Relaxed surfaces of LiNaSiB3 (P63mc)

Miller indices refer to the conventional cell with roughly a = 4.9 Å, c = 16.5 Å. A slab's termination, or an adsorbate's site, needn't be the most stable one. Unless it was free, the lattice is the bulk crystal's, which may come from another functional.

A (0001) slab (12 B, 4 Li, 4 Na and 4 Si atoms), relaxed in r2SCAN with the first 4 atoms held:
24
Lattice="4.8417 0 0 -2.4208 4.193 0 0 0 29.4811" pbc="T T F"
Si 0 2.795 12.418
Na 2.421 1.398 13.856
Na 0 2.795 15.626
Si 0 0 17.097
Na 2.421 1.398 7.442
Si 0 0 8.885
Li 0 2.795 9.793
B 1.553 0.897 9.922
B 3.288 0.897 9.922
B 2.421 2.399 9.922
B 2.421 0.396 11.378
B 1.553 1.898 11.378
B 3.288 1.898 11.378
Li 0 0 11.504
Li 2.421 1.398 18.022
B 0 1.794 18.133
B -0.867 3.296 18.133
B 0.867 3.296 18.133
B -0.867 2.295 19.592
B 0.867 2.295 19.592
B 0 3.797 19.592
Li 0 0 19.719
Si 2.421 1.398 20.627
Na 0 2.795 22.071

A (10-10) slab (36 B, 12 Li, 12 Na and 12 Si atoms), relaxed in r2SCAN:
72
Lattice="4.8417 0 0 0 16.431 0 0 0 27.399" pbc="T T F"
Li 0 0.61 7.424
Na 2.421 12.785 7.601
B 2.421 0.562 7.809
Si 0 14.353 7.952
Na 2.421 3.064 8.364
B 1.547 15.566 8.36
B 3.294 15.566 8.36
Li 2.421 7.308 8.832
Si 2.421 10.036 8.903
B 0 7.458 9.164
B 1.562 0.665 9.321
B 3.28 0.665 9.321
B 0.877 8.925 9.576
B 3.964 8.925 9.576
Na 0 11.611 9.879
B 2.421 15.611 9.861
Na 0 4.99 10.145
Si 0 1.723 10.163
Li 0 15.586 10.342
B 0.858 7.512 10.681
B 3.984 7.512 10.681
B 0 9.031 11.093
Li 2.421 0.917 11.607
Si 2.421 6.541 11.595
Li 2.421 9.13 11.555
Si 2.421 14.726 11.726
B 0 0.833 12.052
B 0.873 15.806 12.561
B 3.969 15.806 12.561
Si 0 10.078 12.921
Na 0 13.26 12.941
Li 0 7.445 12.964
Na 0 3.324 13.111
B 2.421 7.588 13.359
B 0.87 0.837 13.562
B 3.971 0.837 13.562
B 1.55 9.052 13.837
B 3.291 9.052 13.837
B 0 15.803 14.04
Na 2.421 11.539 14.288
Li 2.421 15.661 14.435
Si 2.421 1.862 14.478
Na 2.421 5.044 14.458
B 1.548 7.591 14.838
B 3.294 7.591 14.838
B 2.421 9.048 15.347
Si 0 6.511 15.673
Li 0 0.915 15.844
Li 0 9.133 15.792
Si 0 14.756 15.804
B 2.421 0.815 16.306
B 1.563 15.727 16.718
B 3.279 15.727 16.718
Li 2.421 7.371 17.057
Si 2.421 9.938 17.236
Na 2.421 13.205 17.254
Na 2.421 3.396 17.52
B 0 7.396 17.538
B 1.543 0.71 17.823
B 3.298 0.71 17.823
B 0.859 8.88 18.078
B 3.983 8.88 18.078
B 2.421 15.674 18.235
Si 0 1.82 18.496
Li 0 15.523 18.567
B 0.873 7.351 19.039
B 3.968 7.351 19.039
Na 0 11.28 19.035
Si 2.421 6.138 19.447
B 0 8.778 19.59
Na 0 4.57 19.798
Li 2.421 8.825 19.975

A (10-11) slab (36 B, 12 Li, 12 Na and 12 Si atoms), relaxed in r2SCAN with the first 26 atoms held:
72
Lattice="4.8417 0 0 2.4208 16.9576 0 0 0 26.9774" pbc="T T F"
Si 4.842 16.936 11.442
Li 4.842 5.752 11.473
B 2.421 5.766 11.886
Si 2.421 13.164 11.922
Si 4.842 8.284 12.119
Na 2.421 3.086 12.235
Li 2.421 15.703 12.57
B 1.554 7.055 12.732
B 3.287 7.055 12.732
Na 4.842 11.392 12.912
B 4.842 15.485 12.924
B 3.975 13.949 13.048
B 5.709 13.949 13.048
B 1.554 5.395 13.341
B 3.288 5.395 13.341
Na 2.421 9.332 13.829
Si 4.842 4.167 13.953
B 2.421 6.684 14.186
B 3.975 15.114 14.378
B 5.708 15.114 14.378
Na 2.421 0.68 14.506
B 4.842 13.577 14.503
Li 4.842 6.706 14.601
Li 2.421 13.367 14.858
Li 2.421 4.715 15.536
Si 2.421 15.899 15.505
Li 2.427 6.77 7.399
Na 4.838 4.239 7.791
B 4.844 6.805 7.781
Na 2.42 12.396 7.966
Si 2.425 9.348 8.294
Si 4.84 13.991 8.254
Li 4.839 16.775 8.511
B 3.97 8.089 8.612
B 5.722 8.086 8.609
B 3.289 15.046 8.943
B 6.391 15.047 8.943
B 2.417 16.593 8.852
B 3.991 6.422 9.268
B 5.7 6.427 9.272
Na 4.845 10.553 9.67
Si 2.425 5.241 9.888
B 4.848 7.767 10.094
Na 4.832 1.781 10.288
B 3.274 16.19 10.325
B 6.406 16.186 10.327
B 2.418 14.596 10.399
Li 2.426 7.729 10.557
Li 4.839 14.433 10.875
B 4.836 4.692 15.963
Si 4.839 12.135 15.966
Na 4.84 1.985 16.13
Si 2.417 7.179 16.223
Li 4.838 14.621 16.561
B 0.86 5.971 16.828
B 3.972 5.966 16.824
Na 2.414 10.282 17.036
B 2.418 14.443 17.032
B 3.27 12.852 17.081
B 6.405 12.852 17.08
B 0.879 4.257 17.406
B 3.958 4.257 17.408
Si 2.418 2.949 17.513
B 4.84 5.519 18.27
Na 4.837 8.071 18.331
B 2.417 12.432 18.545
B 3.292 13.966 18.483
B 6.383 13.973 18.478
Li 2.418 5.427 18.68
Na 2.418 16.71 18.74
Li 4.845 12.249 18.864
Si 4.837 14.99 19.258

A (10-13) slab (48 B, 16 Li, 16 Na and 16 Si atoms), relaxed in r2SCAN with the first 60 atoms held:
96
Lattice="4.8417 0 0 2.4208 20.6932 0 0 0 31.7159" pbc="T T F"
Si 4.842 12.745 11.779
B 3.975 9.368 12.083
B 5.709 9.368 12.083
Si 2.421 1.974 12.334
Li 2.421 11.169 12.332
B 3.288 19.531 12.323
B 6.396 19.531 12.323
B 0.867 0.604 12.415
B 3.975 0.604 12.415
Si 4.842 18.16 12.404
B 4.842 10.83 12.573
B 4.842 8.455 13.276
Li 2.421 8.122 13.52
B 2.421 20.384 13.607
Na 4.842 15.292 13.729
B 3.975 9.917 13.764
B 5.708 9.917 13.764
Li 4.842 20.241 13.997
Si 4.842 6.539 14.069
Li 2.421 18.043 14.075
Na 4.842 2.266 14.318
Na 2.421 4.521 14.284
B 4.842 17.895 14.46
Na 4.842 12.188 14.873
Si 2.421 10.197 15.108
B 1.554 6.819 15.413
B 3.288 6.819 15.413
Li 4.842 8.62 15.662
Si 2.421 15.611 15.733
B 3.975 16.982 15.653
B 5.709 16.982 15.653
B 3.975 18.748 15.744
B 5.708 18.748 15.744
Si 2.421 20.118 15.663
B 2.421 8.281 15.902
B 2.421 5.906 16.605
Li 4.842 5.573 16.849
B 4.842 17.836 16.936
B 1.554 7.368 17.094
B 3.287 7.368 17.094
Na 2.421 12.744 17.058
Li 2.421 17.692 17.326
Si 2.421 3.99 17.398
Li 4.842 15.495 17.404
Na 4.842 1.972 17.613
Na 4.842 20.41 17.647
B 2.421 15.346 17.79
Na 2.421 9.639 18.202
Si 4.842 7.648 18.438
B 0.867 4.27 18.742
B 3.975 4.27 18.742
Li 2.421 6.071 18.991
B 3.288 14.433 18.982
B 6.396 14.433 18.982
Si 4.842 17.57 18.993
Si 4.842 13.063 19.063
B 3.287 16.199 19.074
B 6.396 16.199 19.074
B 4.842 5.732 19.231
B 4.842 3.357 19.934
Na 2.421 9.548 7.69
Si 4.842 11.301 7.689
B 1.548 12.016 8.747
B 3.293 12.016 8.747
Li 4.842 13.763 9.025
B 2.421 13.469 9.269
B 2.421 11.043 9.926
Na 2.422 18.071 10.159
Li 4.842 10.669 10.287
B 1.565 12.526 10.467
B 3.276 12.526 10.467
Si 2.421 9.101 10.733
Li 4.842 20.514 10.79
Na 4.842 7.005 10.998
B 2.421 20.469 11.14
Na 2.421 14.868 11.455
Li 2.421 3.06 20.154
Na 4.842 10.198 20.216
B 2.421 15.293 20.265
B 0.88 4.798 20.447
B 3.962 4.798 20.447
Li 2.421 12.974 20.672
Li 4.842 15.129 20.66
Na 2.421 17.958 20.917
B 4.842 12.74 21.109
Si 2.421 5.403 21.608
Na 4.842 7.163 21.745
Si 2.421 10.579 21.872
B 3.97 11.804 22.304
B 5.715 11.804 22.304
Si 2.422 14.953 22.307
B 3.98 13.607 22.401
B 5.704 13.607 22.401
B 4.843 12.658 23.579
Li 2.421 12.456 23.918
Na 4.842 15.183 24.332

A (10-12) slab (36 B, 12 Li, 12 Na and 12 Si atoms), relaxed in r2SCAN with the first 28 atoms held:
72
Lattice="4.8417 0 0 0 18.4473 0 0 0 27.2155" pbc="T T F"
Si 0 14.933 11.507
Na 0 9.201 11.721
B 2.421 4.329 11.926
Na 2.421 6.99 12.161
Li 0 4.258 12.336
Li 2.421 13.482 12.336
B 0.867 11.665 12.416
B 3.975 11.665 12.416
B 0 13.191 12.633
Li 2.421 2.111 12.809
Na 0 17.79 12.965
B 0 2.034 13.215
B 0 10.983 13.754
Si 2.421 4.438 13.997
B 0.867 12.509 13.97
B 3.975 12.509 13.97
Li 2.421 10.699 14.054
B 0.867 3.105 14.324
B 3.975 3.105 14.324
B 0.867 1.351 14.553
B 3.975 1.351 14.553
Na 0 14.942 14.651
Si 2.421 0.018 14.879
Si 0 9.242 14.879
Si 2.421 13.026 15.242
Na 2.421 7.295 15.455
B 0 2.422 15.661
Na 0 5.083 15.896
Si 0 12.743 7.755
Na 2.421 10.969 8.095
Li 0 15.411 8.605
B 1.549 13.647 8.657
B 3.293 13.647 8.657
Na 2.421 1.424 8.903
B 2.421 15.173 8.901
Li 0 4.031 9.075
B 2.421 3.93 9.455
B 2.421 12.911 9.995
B 1.565 14.471 10.254
B 3.277 14.471 10.254
Li 0 12.622 10.413
B 1.546 4.998 10.552
B 3.295 4.998 10.552
Si 0 6.305 10.592
B 1.562 3.228 10.81
B 3.279 3.228 10.81
Na 2.421 16.958 10.792
Si 0 1.935 11.156
Si 2.421 11.152 11.156
Li 0 11.559 16.008
Li 2.421 2.334 16.084
B 1.567 9.721 16.123
B 3.275 9.721 16.123
B 2.421 11.28 16.417
Li 0 0.212 16.487
Na 2.421 15.849 16.551
B 2.421 0.069 16.955
B 2.421 8.997 17.467
Si 0 2.46 17.726
Li 0 8.753 17.734
B 1.543 10.511 17.729
B 3.299 10.511 17.729
B 1.557 1.158 18.062
B 3.284 1.158 18.062
Si 0 16.525 18.105
B 1.547 17.813 18.297
B 3.295 17.813 18.297
Na 2.421 13.096 18.606
Si 0 11.324 18.737
B 2.421 0.446 19.389
Na 2.421 3.139 19.602
Li 0 0.296 19.768

A (20-23) slab (72 B, 24 Li, 24 Na and 24 Si atoms), relaxed in r2SCAN with the first 67 atoms held:
144
Lattice="4.8417 0 0 2.4208 35.1873 0 0 0 28.4845" pbc="T T F"
B 1.554 4.308 11.838
B 3.288 4.308 11.838
Li 2.421 21.722 11.982
B 4.842 30.644 11.98
B 3.975 32.185 12.033
B 5.708 32.185 12.033
Na 4.842 10.314 12.105
Si 4.842 3.017 12.305
Li 2.421 14.636 12.263
Li 2.421 30.394 12.308
Na 4.842 18.986 12.431
B 4.842 21.689 12.394
B 3.975 12.838 12.535
B 5.709 12.838 12.535
Na 4.842 34.677 12.451
B 4.842 14.378 12.589
B 2.421 5.491 12.827
Na 2.421 8.161 12.778
Si 2.421 24.162 12.916
Li 4.842 5.464 13.242
Si 2.421 32.834 13.243
Si 4.842 29.032 13.284
B 3.975 22.871 13.383
B 5.708 22.871 13.383
B 3.975 21.152 13.796
B 5.709 21.152 13.796
Li 2.421 3.379 13.94
B 4.842 12.301 13.938
B 3.975 13.842 13.991
B 5.708 13.842 13.991
Na 2.421 27.158 14.063
Li 4.842 31.48 14.221
Li 2.421 12.051 14.266
Si 2.421 19.861 14.263
Na 4.842 0.643 14.389
B 4.842 3.346 14.352
Na 4.842 16.334 14.409
B 3.288 29.682 14.493
B 6.396 29.682 14.493
B 2.421 31.222 14.547
Na 4.842 25.006 14.736
B 4.842 22.335 14.785
Si 2.421 5.819 14.874
Si 4.842 10.689 15.242
Si 2.421 14.491 15.201
Li 2.421 22.308 15.2
B 0.867 4.528 15.341
B 3.975 4.528 15.341
B 0.867 2.809 15.754
B 3.975 2.809 15.754
Li 4.842 20.223 15.898
B 2.421 29.145 15.896
B 3.287 30.686 15.949
B 6.396 30.686 15.949
Na 2.421 8.815 16.021
Si 2.421 1.518 16.221
Li 4.842 13.137 16.179
Li 4.842 28.895 16.224
Na 2.421 17.487 16.347
B 2.421 20.19 16.31
Na 2.421 33.178 16.367
B 1.554 11.339 16.451
B 3.288 11.339 16.451
B 2.421 12.879 16.505
B 4.842 3.992 16.743
Na 4.842 6.663 16.694
Si 4.842 22.664 16.832
Si 4.842 13.389 7.785
Li 4.842 23.22 8.07
Na 2.421 20.655 8.184
Na 2.421 11.659 8.319
Li 4.842 16.135 8.33
B 2.421 23.218 8.449
B 1.549 14.387 8.58
B 3.293 14.387 8.58
B 2.421 15.93 8.658
Na 4.842 28.753 9.063
Si 4.842 25.687 9.223
B 3.299 24.397 9.416
B 6.385 24.397 9.416
Si 2.421 30.245 9.678
B 1.564 22.665 9.875
B 3.278 22.665 9.875
Li 4.842 4.904 10.032
B 2.421 13.801 9.989
B 1.565 15.379 10.078
B 3.277 15.379 10.078
Na 2.421 2.272 10.204
Na 2.421 17.904 10.348
Si 4.842 21.408 10.349
Li 2.421 32.948 10.318
B 2.421 4.85 10.421
Li 4.842 13.56 10.445
B 3.971 31.185 10.55
B 5.713 31.185 10.55
B 4.842 32.733 10.631
Na 2.421 26.775 10.701
B 2.421 23.902 10.848
Si 4.842 7.337 11.293
Si 2.421 12.188 11.341
Si 4.842 15.975 11.272
Li 4.842 23.813 11.304
B 1.546 6.033 11.395
B 3.295 6.033 11.395
Li 2.421 3.949 17.172
Si 2.421 27.549 17.186
Si 4.842 31.329 17.168
B 1.559 21.392 17.305
B 3.283 21.392 17.305
B 1.542 19.639 17.725
B 3.299 19.639 17.725
Li 4.842 1.881 17.801
B 2.421 10.771 17.849
Si 4.842 18.323 17.756
B 1.546 12.312 17.94
B 3.296 12.312 17.94
Na 4.842 25.61 18
Li 4.842 10.558 18.143
Li 2.421 29.954 18.07
Na 4.842 34.279 18.17
B 2.421 1.789 18.281
B 3.987 28.132 18.38
B 5.697 28.132 18.38
B 4.842 29.712 18.518
Na 2.421 14.93 18.591
B 2.421 20.806 18.703
Si 4.842 4.249 18.792
Si 4.842 13.217 18.874
Na 2.421 23.331 19.032
Li 4.842 20.713 19.094
B 1.557 2.99 19.266
B 3.284 2.99 19.266
Si 2.421 35.121 19.643
B 1.546 1.234 19.69
B 3.295 1.234 19.69
B 4.842 27.549 19.783
B 3.965 29.081 19.902
B 5.718 29.081 19.902
Li 2.421 27.335 20.083
Na 4.842 31.748 20.499
Na 2.421 5.124 20.59
B 2.421 2.423 20.66
Si 2.421 29.999 20.805
Li 4.842 2.322 21.051

A (20-23) slab (72 B, 24 Li, 24 Na and 24 Si atoms), relaxed in r2SCAN with the first 83 atoms held:
144
Lattice="4.8417 0 0 2.4208 35.1873 0 0 0 29.7862" pbc="T T F"
Si 4.842 21.36 11.649
B 2.421 4.845 11.738
Li 4.842 13.55 11.652
Na 2.421 2.142 11.775
Na 2.421 17.833 11.795
B 3.975 31.181 11.879
B 5.709 31.181 11.879
B 4.842 32.721 11.933
Na 2.421 26.505 12.121
B 2.421 23.834 12.171
Si 4.842 7.318 12.26
Si 2.421 12.188 12.628
Si 4.842 15.99 12.586
Li 4.842 23.807 12.586
B 1.554 6.027 12.727
B 3.287 6.027 12.727
B 1.554 4.308 13.14
B 3.288 4.308 13.14
Li 2.421 21.722 13.284
B 4.842 30.644 13.281
B 3.975 32.185 13.335
B 5.708 32.185 13.335
Na 4.842 10.314 13.407
Si 4.842 3.017 13.607
Li 2.421 14.636 13.565
Li 2.421 30.394 13.61
Na 4.842 18.986 13.733
B 4.842 21.689 13.696
B 3.975 12.838 13.837
B 5.709 12.838 13.837
Na 4.842 34.677 13.753
B 4.842 14.378 13.891
B 2.421 5.491 14.129
Na 2.421 8.161 14.079
Si 2.421 24.162 14.218
Li 4.842 5.464 14.543
Si 2.421 32.834 14.544
Si 4.842 29.032 14.586
B 3.975 22.871 14.685
B 5.708 22.871 14.685
B 3.975 21.152 15.098
B 5.709 21.152 15.098
Li 2.421 3.379 15.242
B 4.842 12.301 15.239
B 3.975 13.842 15.293
B 5.708 13.842 15.293
Na 2.421 27.158 15.365
Li 4.842 31.48 15.522
Li 2.421 12.051 15.568
Si 2.421 19.861 15.565
Na 4.842 0.643 15.691
B 4.842 3.346 15.654
Na 4.842 16.334 15.711
B 3.288 29.682 15.795
B 6.396 29.682 15.795
B 2.421 31.222 15.849
Na 4.842 25.006 16.037
B 4.842 22.335 16.086
Si 2.421 5.819 16.176
Si 4.842 10.689 16.544
Si 2.421 14.491 16.502
Li 2.421 22.308 16.501
B 0.867 4.528 16.643
B 3.975 4.528 16.643
B 0.867 2.809 17.056
B 3.975 2.809 17.056
Li 4.842 20.223 17.2
B 2.421 29.145 17.197
Na 2.421 8.815 17.323
B 3.287 30.686 17.251
B 6.396 30.686 17.251
Si 2.421 1.518 17.523
Li 4.842 13.137 17.48
Li 4.842 28.895 17.526
Na 2.421 17.487 17.649
B 2.421 20.19 17.612
Na 2.421 33.178 17.669
B 1.554 11.339 17.753
B 3.288 11.339 17.753
B 2.421 12.879 17.807
B 4.842 3.992 18.044
Na 4.842 6.663 17.995
Si 4.842 22.664 18.134
Li 2.421 6.463 7.614
B 4.842 6.547 8.051
Na 2.421 12.004 8.327
Si 2.421 9.011 8.603
B 0.916 7.718 8.833
B 3.926 7.718 8.833
Si 4.842 13.468 8.988
B 0.888 5.826 9.247
B 3.953 5.826 9.247
Li 4.842 23.17 9.375
Na 2.421 20.569 9.531
Si 2.421 4.598 9.715
Li 4.842 16.158 9.683
B 2.421 23.155 9.761
B 1.548 14.387 9.881
B 3.294 14.387 9.881
B 2.421 15.926 9.981
B 4.842 7.078 10.144
Na 4.842 10.055 10.131
Si 4.842 25.628 10.546
Na 4.842 28.677 10.542
Li 2.421 7.043 10.686
B 3.298 24.335 10.725
B 6.385 24.335 10.725
Si 2.421 30.247 10.989
B 1.564 22.606 11.183
B 3.278 22.606 11.183
Li 4.842 4.842 11.307
B 2.421 13.78 11.27
B 1.562 15.357 11.387
B 3.28 15.357 11.387
Li 2.421 32.945 11.607
Li 2.421 3.992 18.427
Si 2.421 27.527 18.458
Si 4.842 31.31 18.5
B 1.559 21.392 18.608
B 3.282 21.392 18.608
B 1.543 19.639 19.027
B 3.299 19.639 19.027
Si 4.842 18.323 19.058
B 2.421 10.777 19.15
B 1.545 12.315 19.241
B 3.297 12.315 19.241
Na 4.842 25.576 19.281
Li 2.421 29.914 19.386
Li 4.842 10.562 19.457
Na 4.842 34.604 19.454
B 3.985 28.093 19.66
B 5.698 28.093 19.66
B 4.842 29.66 19.801
Na 2.421 14.934 19.901
B 2.421 20.805 20.006
Si 4.842 13.222 20.175
Li 4.842 20.711 20.397
Na 2.421 23.321 20.361
B 4.842 27.493 21.058
B 3.967 29.024 21.189
B 5.716 29.024 21.189
Li 2.421 27.286 21.393
Na 4.842 31.527 21.809
Si 2.421 29.955 22.083

A (10-11) slab (36 B, 12 Li, 12 Na and 12 Si atoms), relaxed in r2SCAN with the first 27 atoms held:
72
Lattice="4.8417 0 0 2.4208 16.9576 0 0 0 27.7706" pbc="T T F"
B 2.421 5.766 11.886
Si 2.421 13.164 11.922
Si 4.842 8.284 12.119
Na 2.421 3.086 12.235
Li 2.421 15.703 12.57
B 1.554 7.055 12.732
B 3.287 7.055 12.732
Na 4.842 11.392 12.912
B 4.842 15.485 12.924
B 3.975 13.949 13.048
B 5.709 13.949 13.048
B 1.554 5.395 13.341
B 3.288 5.395 13.341
Na 2.421 9.332 13.829
Si 4.842 4.167 13.953
B 2.421 6.684 14.186
B 3.975 15.114 14.378
B 5.708 15.114 14.378
Na 2.421 0.68 14.506
B 4.842 13.577 14.503
Li 4.842 6.706 14.601
Li 2.421 13.367 14.858
Li 2.421 4.715 15.536
Si 2.421 15.899 15.505
B 4.842 4.73 15.949
Si 4.842 12.127 15.985
Si 2.421 7.247 16.182
Li 2.427 6.844 7.581
B 4.845 6.917 8
Na 2.419 12.433 7.99
Si 2.426 9.445 8.329
Si 4.838 14.04 8.256
Li 4.837 16.777 8.554
B 3.931 8.173 8.672
B 5.765 8.17 8.677
B 3.282 15.081 8.941
B 6.393 15.08 8.943
B 2.415 16.634 8.871
Na 4.818 2.286 9.314
B 3.96 6.365 9.299
B 5.733 6.367 9.298
Na 4.847 10.574 9.768
Si 2.426 5.181 9.92
B 4.845 7.687 10.059
B 3.269 16.23 10.334
B 6.407 16.226 10.336
B 2.417 14.606 10.39
Li 2.425 7.77 10.567
Li 4.839 14.46 10.877
Si 4.839 16.926 11.443
Li 4.842 5.717 11.493
Na 4.842 2.076 16.148
Li 4.838 14.646 16.58
B 0.876 5.999 16.793
B 3.963 5.998 16.791
Na 2.419 10.346 17.044
B 2.419 14.43 16.994
B 3.285 12.888 17.114
B 6.395 12.897 17.109
B 0.875 4.303 17.401
B 3.966 4.301 17.396
Si 2.421 3.024 17.818
B 4.84 5.565 18.223
Na 4.84 8.14 18.161
Na 2.413 16.691 18.312
B 3.293 14.067 18.479
B 6.382 14.068 18.471
Li 2.423 5.533 18.628
B 2.417 12.528 18.58
Li 4.839 12.374 18.956
Si 4.837 15.114 19.251
Na 2.414 1.194 20.063

A (10-11) slab (36 B, 12 Li, 12 Na and 12 Si atoms), relaxed in r2SCAN with the first 27 atoms held:
72
Lattice="4.8417 0 0 2.4208 16.9576 0 0 0 27.7706" pbc="T T F"
B 2.421 5.766 11.886
Si 2.421 13.164 11.922
Si 4.842 8.284 12.119
Na 2.421 3.086 12.235
Li 2.421 15.703 12.57
B 1.554 7.055 12.732
B 3.287 7.055 12.732
Na 4.842 11.392 12.912
B 4.842 15.485 12.924
B 3.975 13.949 13.048
B 5.709 13.949 13.048
B 1.554 5.395 13.341
B 3.288 5.395 13.341
Na 2.421 9.332 13.829
Si 4.842 4.167 13.953
B 2.421 6.684 14.186
B 3.975 15.114 14.378
B 5.708 15.114 14.378
Na 2.421 0.68 14.506
B 4.842 13.577 14.503
Li 4.842 6.706 14.601
Li 2.421 13.367 14.858
Li 2.421 4.715 15.536
Si 2.421 15.899 15.505
B 4.842 4.73 15.949
Si 4.842 12.127 15.985
Si 2.421 7.247 16.182
Li 2.421 6.819 7.585
Na 2.421 12.405 7.882
B 4.842 6.91 8
Si 4.842 13.972 8.245
Si 2.421 9.439 8.312
Li 4.842 16.706 8.51
B 3.927 8.167 8.663
B 5.756 8.167 8.663
B 2.421 16.563 8.841
B 3.288 15.021 8.937
B 6.396 15.021 8.937
B 3.957 6.363 9.299
B 5.726 6.363 9.299
Na 4.844 2.144 9.483
Na 4.842 10.607 9.732
Si 2.421 5.181 9.926
B 4.842 7.699 10.053
B 3.274 16.195 10.313
B 6.409 16.195 10.313
B 2.421 14.582 10.389
Li 2.421 7.767 10.568
Li 4.842 14.435 10.867
Si 4.842 16.914 11.421
Li 4.842 5.715 11.494
Na 4.842 2.075 16.146
Li 4.842 14.649 16.59
B 0.875 5.998 16.794
B 3.967 5.998 16.794
Na 2.421 10.348 17.038
B 2.421 14.433 16.999
B 3.286 12.893 17.111
B 6.397 12.893 17.111
B 0.874 4.303 17.401
B 3.968 4.303 17.401
Si 2.421 3.015 17.791
B 4.842 5.566 18.232
Na 4.842 8.139 18.163
Na 2.421 16.68 18.322
B 3.296 14.067 18.476
B 6.388 14.067 18.476
Li 2.421 5.539 18.631
B 2.421 12.532 18.581
Li 4.842 12.371 18.951
Si 4.842 15.104 19.279
Na 2.421 1.178 20.055

A (20-21) slab (60 B, 20 Li, 20 Na and 20 Si atoms), relaxed in r2SCAN with the first 51 atoms held:
120
Lattice="4.8417 0 0 2.4208 33.1285 0 0 0 26.5897" pbc="T T F"
Na 4.842 20.873 11.036
B 3.975 24.874 11.042
B 5.708 24.874 11.042
Na 4.842 2.465 11.506
Si 2.421 14.007 11.569
B 3.287 33.073 11.688
B 6.396 33.073 11.688
Li 2.421 16.607 11.901
B 3.975 23.301 11.851
B 5.709 23.301 11.851
Na 4.842 27.267 11.852
Li 4.842 6.596 12.033
B 2.421 31.564 12.001
B 4.842 16.434 12.279
B 2.421 6.661 12.441
Si 4.842 9.188 12.363
Li 4.842 31.398 12.379
B 4.842 24.684 12.531
B 3.975 14.924 12.591
B 5.709 14.924 12.591
Si 2.421 22.156 12.609
Si 2.421 0.862 12.71
Na 4.842 12.37 12.769
Li 2.421 24.756 12.941
Na 2.421 4.044 13.116
B 1.554 8.044 13.122
B 3.287 8.044 13.122
Na 4.842 18.764 13.585
Si 2.421 30.306 13.649
B 3.975 16.244 13.768
B 5.708 16.244 13.768
B 1.554 6.471 13.93
B 3.288 6.471 13.93
Na 2.421 10.438 13.932
Li 2.421 32.906 13.981
B 4.842 14.734 14.08
Li 4.842 22.895 14.112
Si 4.842 25.487 14.443
B 4.842 32.733 14.359
Li 2.421 14.569 14.459
B 2.421 22.96 14.52
B 2.421 7.854 14.611
Si 4.842 5.327 14.689
B 3.975 31.223 14.67
B 5.709 31.223 14.67
Si 2.421 17.161 14.79
Na 4.842 28.669 14.849
Li 4.842 7.927 15.02
Na 2.421 20.343 15.196
B 3.287 24.343 15.202
B 6.396 24.343 15.202
Na 2.421 12.645 7.523
Li 4.842 16.965 7.668
Li 2.421 7.075 7.882
Si 4.842 14.216 7.85
B 2.421 16.871 8.054
B 4.842 7.172 8.249
Si 2.421 9.751 8.405
B 1.549 15.367 8.377
B 3.293 15.367 8.377
Na 4.842 4.609 8.644
B 0.876 8.552 8.898
B 3.966 8.552 8.898
Na 2.421 19.259 8.964
Na 4.842 11.163 9.586
B 1.565 16.726 9.567
B 3.277 16.726 9.567
Na 2.421 29.01 9.711
B 0.855 6.988 9.77
B 3.987 6.988 9.77
Si 4.842 30.673 9.816
Li 2.421 0.317 9.857
B 2.421 15.17 9.872
Li 2.421 23.409 10.011
B 4.842 0.16 10.194
B 4.842 8.43 10.412
Li 4.842 15.069 10.372
B 4.842 23.498 10.36
Si 2.421 5.892 10.529
Si 2.421 26.077 10.539
B 3.293 31.763 10.479
B 6.39 31.763 10.479
Si 4.842 17.618 10.562
Li 2.421 8.448 10.875
Si 4.842 13.479 15.706
Na 2.421 2.06 15.894
B 3.967 32.53 15.888
B 5.717 32.53 15.888
Li 4.842 16.02 15.999
B 3.302 22.747 16.027
B 6.381 22.747 16.027
Li 2.421 6.043 16.121
B 4.842 31.026 16.163
Si 4.842 21.487 16.387
Na 2.421 26.643 16.412
B 2.421 15.901 16.487
Li 2.421 30.843 16.473
B 4.842 6.016 16.623
Si 2.421 8.562 16.578
Si 4.842 0.43 16.674
B 1.568 14.325 16.724
B 3.274 14.325 16.724
B 2.421 24.115 16.704
Na 2.421 11.763 17.008
Li 4.842 24.131 17.102
B 0.856 7.44 17.311
B 3.986 7.44 17.311
B 1.545 15.599 17.982
B 3.297 15.599 17.982
Na 2.421 18.339 17.969
B 0.874 5.824 18.115
B 3.968 5.824 18.115
B 2.421 14.081 18.229
Na 4.842 2.953 18.317
Si 2.421 4.579 18.37
Na 4.842 9.722 18.593
Li 4.842 13.936 18.569
Si 4.842 16.701 18.639
B 4.842 7.192 18.812
Li 2.421 7.194 19.204
